Relaxed structures: BaGa on amorphous SiO2

The learned potential PET-MAD made the oxide and the electrode by melting and quenching. DFT then relaxed the atoms toward forces of 0.1 eV/Å.

A periodic stack of oxide and electrode (Ba15Ga14O68Si34), relaxed in r2SCAN:
131
Lattice="10.5 0 0 0 10.5 0 0 0 27.0265" pbc="T T T"
O 5.226 1.83 0.342
Si 9.517 7.796 0.976
O 3.176 0.584 1.227
O 8.099 8.514 1.273
Si 6.605 9.101 1.259
O 0.113 8.811 1.561
O 9.847 6.377 1.704
O 6.402 0.109 1.928
Si 5.691 1.569 1.869
O 5.787 7.982 2.093
O 1.024 0.557 2.323
O 6.352 2.922 2.562
Si 2.569 1.011 2.732
O 1.907 6.135 2.669
Si 0.103 9.856 2.771
O 4.352 1.858 2.916
Si 0.311 5.879 2.928
O 4.082 4.556 2.992
O 0.142 4.292 3.137
O 9.097 10.322 3.226
O 1.988 2.397 3.476
Si 5.004 3.329 3.465
Si 5.644 7.504 3.612
Si 3.139 5.74 3.663
O 4.131 7.011 3.816
O 3.13 10.386 3.824
O 9.711 2.149 4.114
Si 0.582 3.031 4.062
O 0.739 9.217 4.122
O 6.674 6.374 4.23
O 10.336 6.685 4.254
Si 8.923 0.808 4.515
O 5.978 8.805 4.539
O 7.344 0.982 4.893
O 5.248 3.466 5.041
O 2.563 5.351 5.105
Si 3.398 10.306 5.407
O 0.901 3.411 5.594
O 4.596 0.904 5.734
Si 0.551 9.683 5.65
O 9.739 0.138 5.782
Si 7.118 6.303 5.814
Si 10.172 6.874 5.85
Si 6.227 0.901 6.089
O 8.568 6.917 6.117
Si 5.604 8.724 6.121
O 3.986 8.942 6.12
O 1.918 10.477 6.128
O 7.056 4.788 6.349
Si 1.696 4.643 6.411
O 0.265 8.301 6.455
Si 5.849 3.703 6.555
O 0.423 5.732 6.664
O 6.03 7.25 6.656
O 6.393 9.954 6.844
O 6.472 2.224 6.988
O 4.91 4.132 7.748
Ba 2.912 2.25 8.464
Ba 3.549 6.301 8.768
Ba 10.475 9.098 9.823
Ba 6.476 3.661 10.079
Ga 2.942 10.19 10.744
Ga 3.35 3.984 11.341
Ba 5.991 9.228 11.327
Ga 1.576 1.847 11.486
Ga 2.406 7.73 11.612
Ga 4.268 1.627 11.749
Ba 0.178 5.099 11.939
Ga 4.455 6.337 12.163
Ga 7.275 5.977 12.402
Ga 8.684 8.141 12.602
Ba 9.282 0.947 13.147
Ga 0.514 7.964 13.417
Ga 2.461 2.705 13.687
Ba 5.609 3.571 14.244
Ba 3.334 9.884 14.198
Ga 5.673 7.088 14.475
Ga 7.126 9.291 14.703
Ba 2.474 6.043 15.327
Ga 0.043 9.547 15.41
Ba 8.882 6.484 15.686
Ba 1.59 1.771 16.813
Ba 8.351 0.812 17.254
Ga 1.382 8.571 17.391
Ba 5.309 8.726 17.652
O 7.49 10.01 19.199
Si 0.573 9.326 19.527
Ba 0.402 6.028 19.675
O 7.066 7.636 20.131
O 9.608 8.564 20.158
O 0.384 0.343 20.277
Si 8.031 9.024 20.306
O 1.677 8.613 20.669
O 4.499 8.234 20.751
O 5.361 5.726 20.94
O 2.814 6.316 21.033
Si 5.828 7.285 21.102
Si 2.96 7.947 21.312
O 1.134 2.496 21.525
O 3.426 3.855 21.582
Si 0.632 0.949 21.73
Si 3.979 5.361 21.708
O 7.739 9.478 21.885
Si 2.1 3.422 22.423
O 6.255 7.528 22.644
O 1.672 0.159 22.765
O 9.913 0.804 22.86
O 1.29 4.784 22.867
O 2.963 8.09 22.934
Si 7.158 8.757 23.216
O 4.177 5.81 23.263
O 2.565 2.688 23.774
Si 0.499 0.146 23.936
Si 3.495 7.06 24.078
O 8.336 8.139 24.136
O 6.178 9.641 24.185
O 10.316 6.413 24.282
Si 1.067 5.382 24.389
O 0.186 9.175 24.529
Si 9.76 7.855 24.827
O 2.294 6.326 24.891
O 0.79 1.25 25.108
O 4.4 7.912 25.11
Si 1.745 2.577 25.172
O 0.965 4.026 25.326
Si 5.178 9.311 25.435
O 4.12 0.018 25.759
O 2.839 2.328 26.323
O 9.641 7.648 26.413
O 6.067 9.126 26.772
Si 3.807 1.159 26.886
